Relaxed surfaces of Sc4Bi3Te (Cmmm)

Miller indices refer to the conventional cell with roughly a = 8.5 Å, b = 12.0 Å, c = 4.2 Å. A slab's termination, or an adsorbate's site, needn't be the most stable one. Unless it was free, the lattice is the bulk crystal's, which may come from another functional.

A (201) slab (12 Bi, 16 Sc and 4 Te atoms), relaxed in r2SCAN+rVV10:
32
Lattice="8.4179 0 0 -0.0007 8.4179 0 0 0 23.8559" pbc="T T F"
Bi 5.271 1.049 7.231
Bi 1.048 5.271 7.231
Bi 5.267 5.268 7.241
Te 1.048 1.048 7.361
Sc 3.181 3.182 7.678
Sc 7.346 3.182 7.683
Sc 3.182 7.346 7.683
Sc 7.34 7.34 7.7
Sc 5.255 1.061 10.308
Sc 1.06 5.255 10.308
Sc 5.256 5.256 10.311
Sc 1.061 1.061 10.354
Bi 3.158 3.158 10.535
Bi 7.366 3.158 10.549
Bi 3.157 7.366 10.549
Te 7.366 7.367 10.542
Bi 1.05 1.05 13.321
Bi 5.26 1.05 13.307
Bi 1.05 5.26 13.307
Te 5.259 5.259 13.314
Sc 3.147 3.148 13.502
Sc 7.371 3.148 13.548
Sc 3.147 7.372 13.548
Sc 7.369 7.37 13.545
Sc 1.027 1.027 16.178
Sc 5.28 1.026 16.173
Sc 1.026 5.28 16.173
Sc 5.285 5.286 16.156
Te 3.16 3.161 16.495
Bi 7.355 3.16 16.625
Bi 3.159 7.356 16.625
Bi 7.358 7.359 16.615

A (010) slab (9 Bi, 12 Sc and 3 Te atoms), relaxed in r2SCAN+rVV10 with the first 8 atoms held:
24
Lattice="4.209 0 0 0 8.417 0 0 0 29.792" pbc="T T F"
Bi 2.105 0 13.403
Sc 0 2.085 13.403
Te 2.105 4.208 13.403
Sc 0 6.332 13.403
Sc 2.105 0 16.368
Bi 0 2.104 16.379
Sc 2.105 4.208 16.389
Bi 0 6.313 16.379
Bi 2.105 4.208 7.197
Te 2.105 0 7.327
Sc 0 2.155 7.637
Sc 0 6.262 7.637
Sc 2.105 4.208 10.336
Sc 2.105 0 10.384
Bi 0 2.106 10.475
Bi 0 6.311 10.475
Te 2.105 0 19.311
Bi 2.105 4.208 19.313
Sc 0 2.124 19.409
Sc 0 6.293 19.409
Sc 2.105 0 22.162
Sc 2.105 4.208 22.181
Bi 0 2.094 22.494
Bi 0 6.323 22.494

A (311) slab (30 Bi, 40 Sc and 10 Te atoms), relaxed in r2SCAN+rVV10:
80
Lattice="8.4179 0 0 4.2103 21.8707 0 0 0 26.3545" pbc="T T F"
Bi 5.286 6.411 7.281
Te 7.343 17.297 7.411
Bi 1.058 2.598 8.326
Sc 3.455 4.433 8.284
Sc 7.106 4.44 8.307
Bi 3.146 13.577 8.32
Bi 5.282 2.263 8.427
Bi 7.35 13.18 8.409
Sc 5.524 15.339 8.38
Sc 9.181 15.336 8.361
Sc 3.081 0.621 9.396
Sc 7.459 0.633 9.433
Sc 5.12 11.583 9.434
Sc 9.583 11.567 9.438
Bi 3.143 9.439 9.477
Bi 9.493 20.432 9.495
Te 5.258 20.391 9.615
Te 7.364 9.545 9.664
Sc 5.274 7.424 10.065
Sc 7.422 18.392 10.176
Sc 9.454 7.628 10.429
Sc 11.533 18.561 10.437
Bi 3.127 5.524 10.924
Bi 7.395 5.511 10.964
Bi 9.503 16.439 10.965
Bi 5.232 16.472 10.981
Sc 1.069 3.428 11.301
Sc 3.162 14.338 11.324
Sc 5.256 3.401 11.374
Sc 7.36 14.326 11.379
Bi 3.154 1.44 12.137
Te 7.371 1.438 12.151
Te 5.257 12.372 12.156
Bi 9.473 12.381 12.176
Sc 3.181 10.289 12.494
Sc 5.293 21.24 12.53
Sc 9.436 21.211 12.484
Sc 7.338 10.299 12.559
Bi 5.261 8.303 13.177
Bi 9.47 8.303 13.177
Bi 7.367 19.238 13.177
Bi 11.575 19.238 13.177
Sc 3.185 6.307 13.796
Sc 9.44 17.236 13.824
Sc 7.341 6.317 13.861
Sc 5.297 17.265 13.871
Bi 1.05 4.225 14.178
Te 5.266 4.233 14.199
Te 3.152 15.168 14.203
Bi 7.369 15.166 14.217
Sc 3.163 2.279 14.976
Sc 7.361 2.268 15.031
Sc 5.266 13.205 14.981
Sc 9.454 13.178 15.053
Bi 5.29 0.134 15.373
Bi 1.019 0.167 15.39
Bi 3.128 11.094 15.39
Bi 7.396 11.082 15.431
Sc 9.486 8.978 15.925
Sc 11.618 19.916 15.918
Sc 7.311 20.085 16.179
Sc 5.248 9.182 16.289
Te 3.159 7.06 16.69
Te 9.475 18.086 16.739
Sc 5.403 5.023 16.921
Sc 9.358 5.039 16.917
Bi 7.38 7.167 16.877
Sc 11.482 15.973 16.922
Bi 5.24 18.045 16.859
Sc 7.442 15.985 16.959
Bi 3.172 3.426 17.946
Bi 5.241 14.342 17.928
Sc 1.342 1.27 17.993
Sc 4.999 1.267 17.974
Bi 7.377 3.029 18.035
Sc 3.416 12.166 18.047
Bi 9.465 14.008 18.029
Sc 7.068 12.173 18.07
Te 7.39 21.179 18.943
Bi 5.237 10.194 19.074
